Relaxed surfaces of Rb2Zn3F8 (R-3m)

Miller indices refer to the conventional cell with roughly a = 6.2 Å, c = 19.3 Å. A slab's termination, or an adsorbate's site, needn't be the most stable one. Unless it was free, the lattice is the bulk crystal's, which may come from another functional.

A (0001) slab (16 F, 4 Rb and 6 Zn atoms), relaxed in r2SCAN+rVV10:
26
Lattice="6.2555 0 0 -3.1277 5.4174 0 0 0 27.6141" pbc="T T F"
Rb 0 0 8.164
F 0 3.612 9.594
F 1.737 1.003 9.705
F 4.518 1.003 9.705
F 3.128 3.412 9.705
Zn 3.128 0.007 10.733
Zn 1.57 2.705 10.733
Zn 4.686 2.705 10.733
F 0 2.011 11.778
F -1.386 4.412 11.778
F 1.386 4.412 11.778
F 3.128 1.806 11.866
Rb 0 0 13.514
Rb 0 3.612 14.1
F 3.128 1.806 15.748
F 0 1.601 15.836
F -1.741 4.617 15.836
F 1.741 4.617 15.836
Zn 1.57 0.906 16.881
Zn 4.686 0.906 16.881
Zn 3.128 3.605 16.881
F 3.128 0.2 17.909
F 1.737 2.609 17.909
F 4.518 2.609 17.909
F 0 0 18.02
Rb 0 3.612 19.45

A (11-23) slab (32 F, 8 Rb and 12 Zn atoms), relaxed in r2SCAN+rVV10 with the first 21 atoms held:
52
Lattice="7.1308 0 0 2.7438 10.4816 0 0 0 27.0817" pbc="T T F"
Rb 5.143 9.853 11.524
Zn 7.131 2.8 11.656
Zn 8.503 8.041 11.656
Rb 4.731 6.228 11.788
F 1.922 6.135 11.975
F 0.396 0.934 12.288
F 5.253 2.358 12.543
F 6.735 7.78 12.574
Zn 5.759 0.359 13.05
F 7.527 3.42 13.526
F 9.008 8.842 13.556
F 6.735 10.266 13.812
F 5.209 5.065 14.124
Rb 2.399 4.972 14.312
Zn 5.759 3.159 14.444
Zn 7.131 8.4 14.444
Rb 1.988 1.346 14.576
F 6.309 1.253 14.763
F 7.527 6.534 15.076
F 5.253 7.958 15.331
F 3.991 2.898 15.362
F 9.282 8.804 7.63
Rb 5.594 4.486 8.436
F 3.667 2.8 8.472
F 1.201 4.243 8.611
Rb 5.11 0.47 8.744
Zn 2.505 7.626 8.931
F 2.304 0.582 9.221
Zn 1.925 2.436 9.196
F 3.246 5.936 9.365
F 7.067 2.175 9.758
F 7.891 7.117 9.822
Zn 1.443 5.167 10.316
F 3.094 8.333 10.673
F 6.726 4.644 10.961
F 1.999 3.343 11.078
F 7.978 9.936 11.301
Zn 5.748 6.02 15.837
F 6.266 4.019 16.309
F 7.47 9 16.335
F 3.962 5.387 16.727
F 2.396 0.202 16.869
Rb 6.778 0.029 17.193
Zn 4.465 3.58 17.153
Zn 5.69 8.686 17.324
F 6.253 6.785 17.597
Rb 1.825 6.829 17.711
F 3.912 8.474 17.978
F 5.209 2.016 18.066
F 2.816 2.855 18.066
Zn 3.5 1.066 18.181
F 6.627 9.842 18.846
